Relaxed structures from a DFT study of HCl adsorbed on fluorinated monoclinic HfO2(-111), with 18.3 F per nm²

They can include metastable forms and reference structures, such as a clean host or a free molecule. Learned potentials proposed many of the starting structures, and made any amorphous part.

A slab (ClF48HHf36O48), relaxed in r2SCAN+rVV10 with the first 48 atoms held:
134
Lattice="11.8704 0 0 -4.9449 11.0328 0 0 0 28" pbc="T T F"
F 9.338 1.95 5.002
F 3.736 5.632 5
F -1.868 9.308 5
F 6.496 1.331 5.55
F 0.893 5.012 5.549
F 7.156 8.689 5.55
F 2.478 2.905 5.79
F 8.741 6.584 5.793
F 3.136 10.257 5.793
F -0.059 2.375 5.91
F 6.208 6.051 5.912
F 0.603 9.726 5.913
F 7.902 3.656 6.112
F 2.297 7.333 6.113
F -3.308 11.009 6.113
F 10.588 0.273 6.436
F 4.982 3.952 6.436
F -0.624 7.63 6.437
O 4.238 0.622 6.831
Hf 9.644 2.478 6.787
O -1.368 4.301 6.831
Hf 4.039 6.155 6.787
O 4.898 7.978 6.832
Hf -1.566 9.832 6.787
Hf 6.326 0.195 7.047
Hf 0.721 3.875 7.045
Hf 6.986 7.552 7.046
Hf 3.796 2.488 7.232
Hf -1.809 6.166 7.234
Hf 4.457 9.844 7.234
F 8.348 0.873 7.5
F 2.743 4.551 7.499
F -2.862 8.229 7.502
Hf 0.484 0.349 7.714
Hf 6.749 4.027 7.713
Hf 1.143 7.705 7.713
F 1.806 2.053 7.871
O 5.873 2.157 7.941
F 8.072 5.729 7.873
O 0.267 5.835 7.941
F 2.467 9.407 7.875
O 6.533 9.512 7.942
O -0.677 2.062 8.205
O 5.588 5.74 8.205
O -0.017 9.419 8.206
O 8.494 3.226 8.455
O 2.889 6.904 8.455
O -2.716 10.583 8.455
O 3.812 2.909 9.181
O -1.795 6.588 9.175
O 4.475 10.271 9.167
O 6.6 0.203 9.481
O 1.005 3.889 9.501
O 7.263 7.558 9.486
O 0.212 0.253 9.818
O 6.473 3.928 9.819
O 0.876 7.602 9.817
Hf 5.504 1.973 10.106
Hf -0.121 5.661 10.11
Hf 6.171 9.326 10.088
O 4.214 0.419 10.278
Hf -0.286 2.322 10.306
O -1.401 4.099 10.261
Hf 5.976 5.992 10.298
O 4.864 7.777 10.258
Hf 0.365 9.665 10.289
O 9.643 1.685 10.549
Hf 8.53 3.469 10.516
O 4.02 5.359 10.539
Hf 2.933 7.152 10.492
O -1.584 9.042 10.511
Hf -2.683 10.824 10.512
Hf 8.352 0.129 10.707
Hf 2.755 3.786 10.729
Hf -2.849 7.485 10.734
O 1.764 1.85 10.992
O 8.028 5.527 10.98
O 2.423 9.202 10.982
O 7.253 1.9 11.33
O -3.97 9.258 11.341
O 1.638 5.58 11.365
O 5.087 10.203 11.629
O 4.432 2.846 11.682
O -1.153 6.561 11.659
O 6.005 6.274 12.338
O 0.377 9.853 12.344
O -0.223 2.639 12.353
O 2.627 0.027 12.585
O 8.893 3.719 12.613
O 3.255 7.367 12.606
O 3.029 10.961 12.839
F 0.135 0.086 12.914
O 2.386 3.603 12.899
F 6.428 3.749 12.916
O -3.255 7.303 12.862
Hf 1.488 1.746 13.091
Hf 7.74 5.445 13.065
Hf 2.129 9.115 13.075
F 0.811 7.372 13.162
F 5.541 1.172 13.301
F 6.139 8.582 13.315
F -0.116 5.009 13.434
Hf 4.496 3.267 13.647
Hf 2.025 5.6 13.57
Hf 5.084 10.637 13.567
Hf 7.577 1.898 13.737
Hf -1.23 6.987 13.671
Hf -3.705 9.294 13.735
O 9.674 1.492 13.879
O 4.055 5.16 13.851
O -1.651 8.89 13.947
Hf -0.755 10.672 14.029
Hf -1.392 3.343 14.059
Hf 4.864 7.002 14.061
F 3.297 1.744 14.306
F -2.427 5.472 14.381
F 3.903 9.146 14.358
F 0.371 2.177 14.702
F 6.578 5.785 14.683
F 1.017 9.557 14.688
F 8.408 3.321 14.942
F 2.768 6.999 14.909
F -2.976 10.823 14.87
F 5.973 2.768 14.96
F 6.408 10.238 15.006
F 7.521 0.704 15.219
F 1.591 4.698 15.217
F 8.005 8.137 15.228
F -0.302 6.815 15.332
F 4.45 0.117 15.837
F 5.197 7.501 15.845
F -1.083 3.821 15.855
H 2.721 4.17 16.397
Cl 3.886 3.617 16.58

A slab (ClF48HHf36O48), relaxed in r2SCAN+rVV10 with the first 48 atoms held:
134
Lattice="11.8704 0 0 -4.9449 11.0328 0 0 0 28" pbc="T T F"
F 9.338 1.95 5.002
F 3.736 5.632 5
F -1.868 9.308 5
F 6.496 1.331 5.55
F 0.893 5.012 5.549
F 7.156 8.689 5.55
F 2.478 2.905 5.79
F 8.741 6.584 5.793
F 3.136 10.257 5.793
F -0.059 2.375 5.91
F 6.208 6.051 5.912
F 0.603 9.726 5.913
F 7.902 3.656 6.112
F 2.297 7.333 6.113
F -3.308 11.009 6.113
F 10.588 0.273 6.436
F 4.982 3.952 6.436
F -0.624 7.63 6.437
O 4.238 0.622 6.831
Hf 9.644 2.478 6.787
O -1.368 4.301 6.831
Hf 4.039 6.155 6.787
O 4.898 7.978 6.832
Hf -1.566 9.832 6.787
Hf 6.326 0.195 7.047
Hf 0.721 3.875 7.045
Hf 6.986 7.552 7.046
Hf 3.796 2.488 7.232
Hf -1.809 6.166 7.234
Hf 4.457 9.844 7.234
F 8.348 0.873 7.5
F 2.743 4.551 7.499
F -2.862 8.229 7.502
Hf 0.484 0.349 7.714
Hf 6.749 4.027 7.713
Hf 1.143 7.705 7.713
F 1.806 2.053 7.871
O 5.873 2.157 7.941
F 8.072 5.729 7.873
O 0.267 5.835 7.941
F 2.467 9.407 7.875
O 6.533 9.512 7.942
O -0.677 2.062 8.205
O 5.588 5.74 8.205
O -0.017 9.419 8.206
O 8.494 3.226 8.455
O 2.889 6.904 8.455
O -2.716 10.583 8.455
O 3.812 2.912 9.168
O -1.795 6.593 9.169
O 4.472 10.268 9.181
O 6.608 0.203 9.49
O 0.994 3.876 9.47
O 7.258 7.562 9.484
O 0.21 0.251 9.818
O 6.478 3.926 9.815
O 0.872 7.609 9.814
Hf 5.504 1.972 10.09
Hf -0.102 5.647 10.084
Hf 6.16 9.331 10.103
O 4.21 0.421 10.264
Hf -0.292 2.312 10.295
O -1.397 4.097 10.258
Hf 5.973 5.989 10.296
O 4.87 7.776 10.284
Hf 0.371 9.669 10.298
O 9.632 1.684 10.538
Hf 8.531 3.472 10.51
O 4.026 5.36 10.526
Hf 2.922 7.141 10.51
O -1.576 9.041 10.538
Hf -2.679 10.827 10.513
Hf 8.352 0.129 10.736
Hf 2.738 3.809 10.709
Hf -2.864 7.486 10.713
O 1.761 1.854 10.984
O 8.022 5.529 10.986
O 2.431 9.201 10.991
O 7.247 1.901 11.345
O 1.633 5.576 11.318
O -3.96 9.261 11.336
O 4.431 2.867 11.632
O -1.173 6.534 11.632
O 5.092 10.223 11.674
O -0.258 2.576 12.347
O 0.411 9.929 12.346
O 5.996 6.221 12.353
O 2.644 0.051 12.61
O 8.92 3.733 12.599
O 3.282 7.351 12.606
O -3.232 7.29 12.846
F 0.166 0.077 12.92
O 2.369 3.633 12.851
F 6.435 3.73 12.935
F 0.823 7.412 12.928
O 3.03 10.971 12.885
Hf 1.492 1.77 13.078
Hf 7.756 5.436 13.087
Hf 2.149 9.107 13.074
F 5.483 1.239 13.315
F -0.103 4.903 13.32
F 6.187 8.551 13.299
Hf 4.436 3.291 13.575
Hf -1.159 6.956 13.57
Hf 5.127 10.644 13.625
Hf 7.523 1.913 13.728
Hf -3.661 9.257 13.741
Hf 1.927 5.595 13.754
O -1.568 8.832 13.925
O 9.609 1.485 13.952
Hf -1.408 3.31 14.031
O 4.011 5.16 13.979
Hf 4.862 6.981 14.024
Hf -0.74 10.666 14.044
F 3.949 9.101 14.283
F 3.239 1.835 14.378
F -2.352 5.5 14.379
F 0.333 2.115 14.687
F 6.604 5.82 14.694
F 1.014 9.486 14.688
F 8.306 3.398 14.891
F 2.726 7.064 14.927
F -2.83 10.714 14.921
F 5.737 2.917 15.025
F 0.179 6.557 15.009
F 6.579 10.167 14.964
F 7.269 0.827 15.243
F 1.759 4.441 15.245
F 8.098 8.083 15.231
F 4.533 0.16 15.824
F -1.1 3.816 15.822
F 5.213 7.57 15.808
Cl 4.379 10.591 16.803
H 5.038 9.483 16.867

A slab (ClF48HHf36O48), relaxed in r2SCAN+rVV10 with the first 48 atoms held:
134
Lattice="11.8704 0 0 -4.9449 11.0328 0 0 0 28" pbc="T T F"
F 9.338 1.95 5.002
F 3.736 5.632 5
F -1.868 9.308 5
F 6.496 1.331 5.55
F 0.893 5.012 5.549
F 7.156 8.689 5.55
F 2.478 2.905 5.79
F 8.741 6.584 5.793
F 3.136 10.257 5.793
F -0.059 2.375 5.91
F 6.208 6.051 5.912
F 0.603 9.726 5.913
F 7.902 3.656 6.112
F 2.297 7.333 6.113
F -3.308 11.009 6.113
F 10.588 0.273 6.436
F 4.982 3.952 6.436
F -0.624 7.63 6.437
O 4.238 0.622 6.831
Hf 9.644 2.478 6.787
O -1.368 4.301 6.831
Hf 4.039 6.155 6.787
O 4.898 7.978 6.832
Hf -1.566 9.832 6.787
Hf 6.326 0.195 7.047
Hf 0.721 3.875 7.045
Hf 6.986 7.552 7.046
Hf 3.796 2.488 7.232
Hf -1.809 6.166 7.234
Hf 4.457 9.844 7.234
F 8.348 0.873 7.5
F 2.743 4.551 7.499
F -2.862 8.229 7.502
Hf 0.484 0.349 7.714
Hf 6.749 4.027 7.713
Hf 1.143 7.705 7.713
F 1.806 2.053 7.871
O 5.873 2.157 7.941
F 8.072 5.729 7.873
O 0.267 5.835 7.941
F 2.467 9.407 7.875
O 6.533 9.512 7.942
O -0.677 2.062 8.205
O 5.588 5.74 8.205
O -0.017 9.419 8.206
O 8.494 3.226 8.455
O 2.889 6.904 8.455
O -2.716 10.583 8.455
O 3.811 2.911 9.171
O -1.794 6.593 9.171
O 4.471 10.268 9.176
O 6.604 0.201 9.484
O 0.997 3.88 9.476
O 7.259 7.56 9.479
O 0.211 0.251 9.816
O 6.476 3.926 9.815
O 0.871 7.606 9.815
Hf 5.505 1.971 10.089
Hf -0.103 5.65 10.088
Hf 6.163 9.328 10.093
O 4.212 0.419 10.27
Hf -0.293 2.311 10.293
O -1.395 4.097 10.258
Hf 5.972 5.988 10.296
O 4.871 7.774 10.276
Hf 0.369 9.665 10.3
O 9.632 1.684 10.536
Hf 8.53 3.471 10.511
O 4.024 5.361 10.531
Hf 2.923 7.146 10.513
O -1.579 9.039 10.536
Hf -2.68 10.825 10.515
Hf 8.344 0.129 10.724
Hf 2.737 3.808 10.714
Hf -2.868 7.486 10.716
O 1.759 1.852 10.987
O 8.02 5.532 10.982
O 2.422 9.202 10.992
O 7.247 1.902 11.338
O 1.636 5.579 11.331
O -3.966 9.258 11.334
O 4.433 2.867 11.637
O -1.176 6.538 11.639
O 5.091 10.218 11.651
O -0.259 2.565 12.347
O 5.994 6.211 12.353
O 0.397 9.899 12.354
O 2.655 0.056 12.604
O 8.934 3.753 12.592
O 3.306 7.391 12.61
F 0.168 0.06 12.935
O 2.369 3.623 12.856
F 6.443 3.717 12.945
O -3.242 7.292 12.856
F 0.827 7.397 12.943
O 3.02 10.963 12.861
Hf 1.493 1.759 13.085
Hf 7.754 5.435 13.084
Hf 2.149 9.104 13.092
F 5.485 1.211 13.305
F -0.109 4.895 13.321
F 6.155 8.55 13.298
Hf 4.445 3.283 13.574
Hf -1.166 6.96 13.576
Hf 5.109 10.639 13.586
Hf 7.508 1.88 13.766
Hf 1.917 5.578 13.761
Hf -3.699 9.246 13.773
O 9.601 1.484 13.905
Hf -1.417 3.303 14.008
O 4.002 5.148 13.982
Hf 4.855 6.973 14.037
O -1.605 8.827 13.963
Hf -0.754 10.65 14.035
F 3.245 1.834 14.381
F -2.351 5.497 14.387
F 3.918 9.175 14.378
F 0.328 2.123 14.685
F 6.603 5.796 14.693
F 0.99 9.467 14.694
F 8.315 3.374 14.893
F 2.704 7.066 14.91
F -2.888 10.738 14.906
F 5.771 2.85 15.013
F 0.157 6.543 15.02
F 6.478 10.171 14.986
F 7.338 0.728 15.245
F 1.736 4.432 15.253
F 8.035 8.08 15.254
F 4.513 0.155 15.813
F -1.127 3.777 15.834
F 5.174 7.503 15.819
H 10.419 2.204 17.048
Cl 10.021 0.993 17.241
